Relaxed crystal structures

BaSrCeZrO6 (P-1), relaxed in r2SCAN:
{"group": "P-1", "cell": {"a": 6.021, "b": 6.04, "c": 8.517, "alpha": 90.22, "beta": 90.17, "gamma": 89.8}, "sites": [["Ba", "2i", 0.0056, 0.5212, 0.75], ["Sr", "2i", 0.4943, 0.0296, 0.7511], ["Ce", "1a", 0, 0, 0], ["Ce", "1h", 0.5, 0.5, 0.5], ["Zr", "1b", 0, 0, 0.5], ["Zr", "1e", 0.5, 0.5, 0], ["O", "2i", 0.0827, -0.0045, 0.2584], ["O", "2i", 0.2112, 0.2734, 0.5309], ["O", "2i", 0.2254, 0.2902, 0.9713], ["O", "2i", 0.2758, 0.7929, 0.5489], ["O", "2i", 0.2972, 0.7804, 0.9526], ["O", "2i", 0.436, 0.5412, 0.2415]]}

BaSrCeZrO6 (P21), relaxed in r2SCAN:
{"group": "P2_1", "cell": {"a": 6.008, "b": 6.045, "c": 8.517, "beta": 90.19}, "sites": [["Ba", "2a", 0.7576, 0.52, 0.5], ["Sr", "2a", 0.7442, 0.4621, 0.0006], ["Ce", "2a", 0.7502, -0.0029, 0.7548], ["Zr", "2a", 0.751, -0.0024, 0.2434], ["O", "2a", 0.839, 0.029, 0.0065], ["O", "2a", 0.6882, 0.9906, 0.4891], ["O", "2a", 0.9563, 0.2788, 0.2808], ["O", "2a", 0.5432, 0.7234, 0.1995], ["O", "2a", 0.9731, 0.2915, 0.7201], ["O", "2a", 0.5247, 0.7072, 0.8003]]}
